Relaxed structures from a DFT study of Sc(CH3NC(CH3)NCH2)Cp2 adsorbed on Sc/Si-terminated ScSi(010) (axes c < a < b)

They can include metastable forms and reference structures, such as a clean host or a free molecule. Learned potentials proposed many of the starting structures, and made any amorphous part.

A slab (C14H18N2Sc45Si44), relaxed in rev-vdW-DF2 with the first 44 atoms held:
123
Lattice="13.552 0 0 -4.034 11.804 0 0 0 25" pbc="T T F"
Sc 0.741 0.536 6
Sc 8.998 1.61 6
Sc 3.703 2.683 6
Sc 11.96 3.756 6
Sc 6.666 4.829 6
Sc 1.371 5.902 6
Sc 9.628 6.975 6
Sc 4.334 8.048 6
Sc -0.961 9.121 6
Sc 7.296 10.194 6
Sc 2.001 11.267 6
Si 3.388 0 6.562
Si 11.645 1.073 6.562
Si 6.35 2.146 6.562
Si 1.056 3.219 6.562
Si 9.313 4.292 6.562
Si 4.018 5.365 6.562
Si -1.276 6.439 6.562
Si 6.981 7.512 6.562
Si 1.686 8.585 6.562
Si 9.943 9.658 6.562
Si 4.649 10.731 6.562
Si 10.164 0 8.182
Si 4.869 1.073 8.182
Si -0.425 2.146 8.182
Si 7.832 3.219 8.182
Si 2.537 4.292 8.182
Si 10.794 5.365 8.182
Si 5.5 6.439 8.182
Si 0.205 7.512 8.182
Si 8.462 8.585 8.182
Si 3.167 9.658 8.182
Si -2.127 10.731 8.182
Sc 7.517 0.536 8.744
Sc 2.222 1.61 8.744
Sc 10.479 2.683 8.744
Sc 5.184 3.756 8.744
Sc -0.11 4.829 8.744
Sc 8.147 5.902 8.744
Sc 2.852 6.975 8.744
Sc -2.442 8.048 8.744
Sc 5.815 9.121 8.744
Sc 0.52 10.194 8.744
Sc 8.777 11.267 8.744
Sc 10.168 0 10.925
Sc 4.863 1.066 10.914
Sc 7.82 3.241 10.923
Sc 10.787 5.369 10.947
Sc 0.209 7.501 10.949
Sc 8.487 8.585 10.91
Sc -2.109 10.718 10.941
Sc -0.446 2.151 10.951
Sc 2.531 4.3 10.959
Sc 5.481 6.428 10.968
Sc 3.187 9.655 10.964
Si 8.803 11.279 11.448
Si 7.513 0.544 11.48
Si 2.199 1.6 11.461
Si 10.474 2.69 11.493
Si 5.176 3.772 11.511
Si -0.112 4.827 11.511
Si 8.127 5.919 11.513
Si 2.853 6.977 11.55
Si -2.434 8.043 11.51
Si 5.817 9.089 11.508
Si 0.541 10.183 11.508
Si 3.686 2.637 13.038
Si 7.378 10.168 12.983
Si 8.952 1.66 13.081
Si 2.037 11.283 13.145
Si 0.712 0.54 13.18
Si 11.954 3.725 13.189
Si 6.645 4.86 13.167
Si 1.355 5.912 13.164
Si 9.615 6.983 13.172
Si 4.336 8.026 13.219
Si -0.948 9.114 13.18
Sc 3.393 0 13.543
Sc 6.327 2.166 13.546
Sc 11.524 0.977 13.645
Sc 1.076 3.218 13.598
Sc 9.295 4.291 13.564
Sc -1.285 6.425 13.579
Sc 9.948 9.663 13.571
Sc 6.976 7.573 13.735
Sc 1.708 8.614 13.664
Sc 4.838 10.792 13.705
Sc 3.962 5.221 14.03
C 6.07 11.569 15.58
N 5.919 10.166 15.759
H 8.658 10.634 15.831
H 9.205 0.298 15.933
H 4.502 2.466 15.897
H 1.932 3.248 15.888
Sc 4.404 8.483 15.878
H 1.096 9.254 15.857
C 4.157 3.49 16.029
C 2.798 3.919 15.957
N 6.624 8.008 15.999
H 2.853 11.289 16.018
H 10.985 0.214 16.082
C 6.94 9.356 16.051
C 2.751 5.286 16.298
H 1.846 5.879 16.346
C 4.946 4.597 16.362
C 2.032 9.251 16.441
H 6.021 4.571 16.502
C 4.088 5.731 16.514
H 8.512 7.095 16.481
C 8.244 9.9 16.555
C 2.896 10.376 16.61
H 7.077 6.096 16.72
H 8.985 9.111 16.729
C 7.457 7.117 16.814
H 4.381 6.613 17.095
C 2.365 8.305 17.444
H 8.102 10.458 17.499
H 1.855 7.367 17.635
C 3.761 10.105 17.694
H 7.437 7.395 17.884
H 4.55 10.761 18.053
C 3.448 8.817 18.201
H 3.92 8.328 19.052

A slab (C14H18N2Sc45Si44), relaxed in rev-vdW-DF2 with the first 44 atoms held:
123
Lattice="13.552 0 0 -4.034 11.804 0 0 0 25" pbc="T T F"
Sc 0.741 0.536 6
Sc 8.998 1.61 6
Sc 3.703 2.683 6
Sc 11.96 3.756 6
Sc 6.666 4.829 6
Sc 1.371 5.902 6
Sc 9.628 6.975 6
Sc 4.334 8.048 6
Sc -0.961 9.121 6
Sc 7.296 10.194 6
Sc 2.001 11.267 6
Si 3.388 0 6.562
Si 11.645 1.073 6.562
Si 6.35 2.146 6.562
Si 1.056 3.219 6.562
Si 9.313 4.292 6.562
Si 4.018 5.365 6.562
Si -1.276 6.439 6.562
Si 6.981 7.512 6.562
Si 1.686 8.585 6.562
Si 9.943 9.658 6.562
Si 4.649 10.731 6.562
Si 10.164 0 8.182
Si 4.869 1.073 8.182
Si -0.425 2.146 8.182
Si 7.832 3.219 8.182
Si 2.537 4.292 8.182
Si 10.794 5.365 8.182
Si 5.5 6.439 8.182
Si 0.205 7.512 8.182
Si 8.462 8.585 8.182
Si 3.167 9.658 8.182
Si -2.127 10.731 8.182
Sc 7.517 0.536 8.744
Sc 2.222 1.61 8.744
Sc 10.479 2.683 8.744
Sc 5.184 3.756 8.744
Sc -0.11 4.829 8.744
Sc 8.147 5.902 8.744
Sc 2.852 6.975 8.744
Sc -2.442 8.048 8.744
Sc 5.815 9.121 8.744
Sc 0.52 10.194 8.744
Sc 8.777 11.267 8.744
Sc 4.88 1.07 10.936
Sc -0.425 2.148 10.908
Sc 7.829 3.215 10.943
Sc 2.535 4.304 10.934
Sc 5.485 6.432 10.94
Sc 0.189 7.518 10.939
Sc 3.181 9.652 10.937
Sc -2.124 10.728 10.948
Sc 6.139 11.789 10.928
Sc 10.779 5.38 10.967
Sc 8.475 8.589 10.973
Si 7.528 0.526 11.481
Si 2.234 1.618 11.454
Si 10.478 2.677 11.498
Si 5.186 3.754 11.49
Si -0.119 4.84 11.498
Si 8.135 5.915 11.509
Si 2.84 6.977 11.497
Si -2.457 8.061 11.541
Si 5.833 9.111 11.518
Si 0.524 10.19 11.479
Si 8.781 11.256 11.509
Si 0.74 0.586 13.038
Si 8.997 1.577 13.119
Si 11.979 3.743 13.115
Si 6.651 4.812 13.132
Si -0.94 9.105 13.116
Si 3.708 2.671 13.16
Si 1.345 5.907 13.168
Si 9.587 7.06 13.191
Si 4.325 8.044 13.163
Si 7.335 10.185 13.189
Si 2 11.265 13.165
Sc 1.061 3.215 13.537
Sc 11.653 1.075 13.554
Sc 6.367 2.137 13.572
Sc 3.999 5.355 13.562
Sc 6.961 7.492 13.648
Sc 1.689 8.588 13.558
Sc 4.663 10.737 13.564
Sc -0.674 11.795 13.579
Sc 9.34 4.27 13.693
Sc -1.345 6.424 13.746
Sc 10.087 9.821 14.044
H 5.964 7.365 15.686
N 9.935 4.69 15.829
H 2.731 0.142 15.862
C 9.358 3.409 15.853
N -1.838 6.145 15.925
Sc 9.338 6.789 15.897
C -2.112 11.203 15.923
H 0.111 0.717 15.953
H 6.824 4.849 16.132
H -0.209 7.452 16.094
C -3.494 11.53 16.078
H 9.988 2.586 16.209
H 8.332 3.365 16.238
C -1.955 9.835 16.222
C 6.835 7.075 16.304
H -1.008 9.311 16.259
C 11.094 5.037 16.422
C 9.371 10.37 16.435
C 10.315 9.283 16.497
H 8.302 10.322 16.596
C 7.171 5.733 16.661
C -0.71 6.675 16.696
H 0.049 5.904 16.908
H -1.112 3.525 17.121
H 10.196 8.386 17.129
C 7.447 7.93 17.259
H 7.3 9.001 17.325
C 11.668 4.206 17.527
H -1.02 7.144 17.65
C 8.02 5.777 17.784
H 10.885 3.588 17.984
C 8.207 7.138 18.15
H -1.405 4.823 18.297
H 8.476 4.913 18.265
H 8.783 7.502 18.999
